Relaxed surfaces of Ag2MoBr6 (R-3)

Miller indices refer to the conventional cell with roughly a = 6.9 Å, c = 18.3 Å. A slab's termination, or an adsorbate's site, needn't be the most stable one. Unless it was free, the lattice is the bulk crystal's, which may come from another functional.

A (0001) slab with CO added as an adsorbate (4 Ag, 12 Br, 1 C, 2 Mo and 1 O atoms, net moment 4 μB), relaxed in r2SCAN+rVV10 with the first 13 atoms held:
20
Lattice="6.7255 0 0 -3.3628 5.8245 0 0 0 25.6022" pbc="T T F"
Br -1.211 2.206 6.986
Br 2.058 3.673 6.986
Br -0.847 5.77 6.986
Ag 0 0 7.92
Mo 0 3.883 8.401
Br 0.833 1.967 9.982
Br -2.076 4.119 9.982
Br 1.243 5.562 9.982
Ag 3.363 1.941 10.99
Ag 0 3.883 12.112
Br 2.12 0.262 13.12
Br 5.438 1.705 13.12
Br 2.53 3.857 13.12
Mo 3.365 1.944 14.596
Br 4.161 0.017 16.041
Br -2.074 3.594 16.031
Br 1.307 2.217 16.07
Ag 0.014 0.019 16.7
C 3.051 5.271 18.769
O 2.634 4.583 19.56

A (0001) slab with CO added as an adsorbate (4 Ag, 12 Br, 1 C, 2 Mo and 1 O atoms, net moment 4 μB), relaxed in r2SCAN+rVV10 with the first 13 atoms held:
20
Lattice="6.7255 0 0 -3.3628 5.8245 0 0 0 25.6022" pbc="T T F"
Br -1.211 2.206 6.986
Br 2.058 3.673 6.986
Br -0.847 5.77 6.986
Ag 0 0 7.92
Mo 0 3.883 8.401
Br 0.833 1.967 9.982
Br -2.076 4.119 9.982
Br 1.243 5.562 9.982
Ag 3.363 1.941 10.99
Ag 0 3.883 12.112
Br 2.12 0.262 13.12
Br 5.438 1.705 13.12
Br 2.53 3.857 13.12
Mo 3.365 1.941 14.687
Ag 3.359 5.813 15.264
Br 4.178 0.032 16.099
Br 1.301 2.172 16.097
Br 4.583 3.595 16.12
C -0.228 0.41 18.693
O -0.605 1.293 19.282

A (0001) slab (4 Ag, 12 Br and 2 Mo atoms, net moment 4 μB), relaxed in r2SCAN+rVV10 with the first 13 atoms held:
18
Lattice="6.7255 0 0 -3.3628 5.8245 0 0 0 25.6022" pbc="T T F"
Br -1.211 2.206 6.986
Br 2.058 3.673 6.986
Br -0.847 5.77 6.986
Ag 0 0 7.92
Mo 0 3.883 8.401
Br 0.833 1.967 9.982
Br -2.076 4.119 9.982
Br 1.243 5.562 9.982
Ag 3.363 1.941 10.99
Ag 0 3.883 12.112
Br 2.12 0.262 13.12
Br 5.438 1.705 13.12
Br 2.53 3.857 13.12
Mo 3.362 1.941 14.703
Ag 3.363 5.821 15.179
Br 4.209 0.049 16.114
Br 1.3 2.149 16.115
Br 4.572 3.618 16.12
